Relaxed structures from a DFT study of interstitial F in GaN (P63mc)

They can include metastable forms, forms that only their symmetry keeps from distorting, and reference structures, such as a clean host or a free molecule. Many lattices were held, and may come from another functional. Learned potentials proposed many of the starting structures, and made any amorphous part.

A supercell with the defect (1 F, 36 Ga and 36 N atoms, charge +1), relaxed in r2SCAN:
73
Lattice="-7.9599 2.7574 5.1846 7.9599 -2.7574 5.1846 4.7759 8.2721 5.1846" pbc="T T T"
N -0.035 1.854 1.938
Ga 1.509 0.875 2.502
Ga -1.605 0.909 2.585
N 4.84 0.879 4.39
Ga 3.18 1.84 4.44
N 3.179 3.741 4.43
N 6.362 -1.839 4.545
N -1.584 0.912 4.534
N 1.547 0.9 4.472
N 0.02 3.675 4.542
N -3.142 3.656 4.695
Ga 4.772 -0.898 5.169
Ga -3.179 1.781 5.2
Ga -0.002 1.842 5.176
Ga 6.344 1.826 5.179
Ga -1.536 4.622 5.201
Ga 1.608 4.596 5.175
Ga 4.759 4.584 5.179
Ga 3.183 7.354 5.181
F 3.691 1.884 6.29
N 4.767 -0.89 7.139
N -3.186 1.784 7.124
N -0.005 1.84 7.133
N -1.537 4.622 7.127
N 1.608 4.598 7.138
N 4.753 4.581 7.141
N 7.945 4.597 7.134
N 6.363 7.321 7.119
N -0.003 7.367 7.134
N 3.183 7.353 7.131
N 6.349 1.821 7.152
N -4.779 4.598 7.216
Ga -3.091 3.627 7.644
N 3.176 1.856 7.717
Ga -4.776 6.54 7.668
Ga -1.597 0.901 7.781
Ga 1.492 0.872 7.849
Ga 7.966 0.927 7.778
Ga 0.021 3.681 7.784
Ga 6.361 3.672 7.769
Ga 9.539 3.7 7.786
Ga -1.578 6.443 7.796
Ga 4.77 6.431 7.771
Ga 7.952 6.425 7.787
Ga 1.583 6.455 7.767
Ga -0.003 9.201 7.769
Ga 3.175 3.813 7.924
Ga 4.897 0.844 7.967
N -0.003 3.685 9.73
N 6.376 3.682 9.717
N 9.55 3.682 9.735
N -1.603 6.427 9.746
N 1.585 6.449 9.717
N 4.782 6.443 9.72
N 7.959 6.445 9.736
N -3.186 9.187 9.728
N -0.003 9.189 9.715
N 1.585 0.921 9.79
N 3.183 3.716 9.849
Ga 3.191 1.844 10.415
Ga -0.027 1.855 10.368
Ga 1.554 4.631 10.382
Ga 4.817 4.622 10.379
Ga 7.963 4.604 10.368
Ga 3.185 7.347 10.364
Ga -0.009 7.353 10.368
Ga 6.37 7.362 10.359
Ga -1.593 10.083 10.364
N 1.556 4.632 12.31
N 4.818 4.619 12.311
N 3.185 7.343 12.318
N 6.366 7.371 12.315
Ga 4.776 6.439 12.964

A supercell with the defect (1 F, 36 Ga and 36 N atoms, charge +1), relaxed in HSE06:
73
Lattice="-7.9599 2.7574 5.1846 7.9599 -2.7574 5.1846 4.7759 8.2721 5.1846" pbc="T T T"
N -0.035 1.855 1.938
Ga 1.505 0.873 2.497
Ga -1.604 0.909 2.585
N 4.835 0.883 4.394
Ga 3.178 1.84 4.422
N 3.179 3.739 4.429
N 6.363 -1.838 4.545
N -1.584 0.913 4.536
N 1.547 0.901 4.465
N 0.02 3.675 4.543
N -3.143 3.657 4.694
Ga 4.772 -0.898 5.169
Ga -3.179 1.782 5.201
Ga 0 1.841 5.174
Ga 6.343 1.828 5.177
Ga -1.536 4.621 5.202
Ga 1.608 4.596 5.173
Ga 4.76 4.585 5.177
Ga 3.184 7.354 5.18
F 3.639 1.875 6.294
N 4.768 -0.89 7.142
N -3.183 1.786 7.126
N 0.001 1.839 7.136
N -1.537 4.62 7.127
N 1.611 4.597 7.14
N 4.753 4.581 7.142
N 7.945 4.597 7.136
N 6.363 7.32 7.12
N -0.002 7.368 7.135
N 3.184 7.354 7.132
N 6.347 1.821 7.152
N -4.779 4.599 7.221
Ga -3.087 3.625 7.649
N 3.187 1.856 7.69
Ga -4.775 6.544 7.667
Ga -1.594 0.901 7.78
Ga 7.966 0.927 7.777
Ga 0.023 3.68 7.783
Ga 6.362 3.672 7.77
Ga 9.539 3.7 7.785
Ga -1.578 6.443 7.794
Ga 4.77 6.431 7.771
Ga 7.954 6.425 7.786
Ga 1.584 6.454 7.767
Ga -0.002 9.201 7.769
Ga 1.497 0.874 7.859
Ga 3.177 3.812 7.927
Ga 4.9 0.843 7.97
N -0.004 3.685 9.73
N 6.377 3.682 9.719
N 9.55 3.683 9.736
N -1.602 6.428 9.745
N 1.586 6.449 9.718
N 4.782 6.442 9.721
N 7.959 6.446 9.737
N -3.186 9.187 9.728
N -0.002 9.189 9.717
N 1.585 0.92 9.796
N 3.183 3.713 9.848
Ga 3.19 1.843 10.418
Ga -0.027 1.855 10.368
Ga 1.555 4.63 10.381
Ga 4.817 4.622 10.379
Ga 7.964 4.605 10.367
Ga 3.186 7.347 10.363
Ga -0.009 7.353 10.368
Ga 6.37 7.364 10.358
Ga -1.593 10.082 10.366
N 1.557 4.632 12.31
N 4.818 4.62 12.311
N 3.185 7.344 12.319
N 6.368 7.375 12.317
Ga 4.778 6.441 12.963

A supercell with the defect (1 F, 36 Ga and 36 N atoms, charge +1), relaxed in PBEsol:
73
Lattice="-7.9599 2.7574 5.1846 7.9599 -2.7574 5.1846 4.7759 8.2721 5.1846" pbc="T T T"
N -0.04 1.86 1.939
Ga 1.503 0.876 2.493
Ga -1.604 0.91 2.589
N 4.842 0.887 4.386
Ga 3.174 1.849 4.42
N 3.181 3.743 4.446
N 6.36 -1.835 4.545
N -1.583 0.913 4.538
N 1.54 0.903 4.457
N 0.02 3.678 4.541
N -3.138 3.658 4.706
Ga 4.773 -0.891 5.174
Ga -3.179 1.78 5.203
Ga 0 1.843 5.176
Ga 6.344 1.832 5.177
Ga -1.532 4.626 5.204
Ga 1.604 4.602 5.176
Ga 4.767 4.59 5.177
Ga 3.184 7.357 5.181
F 3.635 1.653 6.284
N 4.773 -0.887 7.146
N -3.185 1.787 7.127
N -0.003 1.843 7.136
N 6.348 1.827 7.15
N -1.534 4.627 7.128
N 1.606 4.605 7.135
N 4.761 4.585 7.135
N 7.948 4.602 7.135
N 6.363 7.319 7.121
N -0.002 7.373 7.134
N 3.185 7.355 7.131
N -4.78 4.604 7.216
Ga -3.088 3.631 7.64
N 3.173 1.855 7.711
Ga -4.774 6.546 7.673
Ga -1.595 0.905 7.782
Ga 7.967 0.931 7.777
Ga 0.022 3.684 7.785
Ga 6.366 3.676 7.77
Ga 9.541 3.703 7.784
Ga -1.576 6.448 7.794
Ga 4.77 6.432 7.774
Ga 7.954 6.429 7.791
Ga 1.584 6.459 7.768
Ga -0.001 9.207 7.77
Ga 1.49 0.878 7.875
Ga 3.179 3.803 7.892
Ga 4.908 0.848 7.982
N -0.003 3.687 9.73
N 6.378 3.686 9.717
N 9.55 3.687 9.734
N -1.599 6.433 9.743
N 4.783 6.444 9.722
N 1.588 6.45 9.718
N 7.959 6.452 9.741
N -3.187 9.19 9.725
N -0.002 9.192 9.717
N 1.575 0.919 9.811
N 3.184 3.709 9.825
Ga 3.188 1.843 10.41
Ga -0.034 1.859 10.373
Ga 1.56 4.629 10.374
Ga 4.814 4.62 10.373
Ga 7.964 4.611 10.369
Ga 3.187 7.348 10.365
Ga -0.006 7.356 10.369
Ga 6.37 7.372 10.361
Ga -1.595 10.08 10.369
N 1.56 4.634 12.307
N 4.817 4.622 12.308
N 3.186 7.347 12.318
N 6.369 7.382 12.318
Ga 4.779 6.445 12.961

A supercell with the defect (1 F, 36 Ga and 36 N atoms, charge +1), relaxed in RPBE:
73
Lattice="-7.9599 2.7574 5.1846 7.9599 -2.7574 5.1846 4.7759 8.2721 5.1846" pbc="T T T"
N -0.038 1.856 1.936
Ga 1.502 0.872 2.497
Ga -1.607 0.908 2.584
N 4.84 0.878 4.388
Ga 3.175 1.84 4.417
N 3.178 3.745 4.427
N 6.361 -1.839 4.545
N -1.584 0.911 4.533
N 1.542 0.899 4.472
N 0.021 3.674 4.543
N -3.14 3.654 4.706
Ga 4.771 -0.897 5.17
Ga -3.18 1.775 5.2
Ga -0.004 1.842 5.176
Ga 6.342 1.825 5.182
Ga -1.532 4.624 5.201
Ga 1.609 4.594 5.175
Ga 4.757 4.583 5.18
Ga 3.184 7.353 5.18
F 3.7 1.899 6.291
N 4.766 -0.89 7.138
N -3.186 1.78 7.126
N -0.006 1.841 7.132
N -1.534 4.625 7.127
N 1.609 4.597 7.136
N 4.752 4.58 7.141
N 7.944 4.598 7.135
N 6.364 7.318 7.117
N -0.004 7.367 7.134
N 3.183 7.352 7.13
N 6.35 1.819 7.153
N -4.781 4.599 7.218
Ga -3.087 3.625 7.637
N 3.177 1.856 7.728
Ga -4.775 6.546 7.66
Ga -1.595 0.9 7.782
Ga 1.493 0.873 7.846
Ga 7.967 0.927 7.78
Ga 0.022 3.68 7.784
Ga 6.361 3.67 7.767
Ga 9.538 3.702 7.788
Ga -1.577 6.443 7.8
Ga 4.77 6.429 7.77
Ga 7.951 6.425 7.79
Ga 1.583 6.454 7.765
Ga -0.003 9.201 7.767
Ga 3.174 3.815 7.93
Ga 4.901 0.84 7.976
N -0.004 3.685 9.729
N 6.377 3.682 9.715
N 9.549 3.682 9.737
N -1.603 6.427 9.75
N 4.782 6.443 9.719
N 7.958 6.445 9.738
N 1.585 6.451 9.715
N -3.187 9.187 9.728
N -0.003 9.189 9.713
N 1.584 0.921 9.791
N 3.183 3.719 9.857
Ga 3.19 1.844 10.413
Ga -0.028 1.856 10.366
Ga 1.551 4.634 10.381
Ga 4.821 4.623 10.379
Ga 7.963 4.604 10.368
Ga 3.186 7.345 10.363
Ga -0.01 7.353 10.369
Ga 6.37 7.363 10.36
Ga -1.593 10.082 10.363
N 1.553 4.635 12.31
N 4.823 4.62 12.311
N 3.185 7.342 12.317
N 6.367 7.371 12.313
Ga 4.777 6.44 12.965
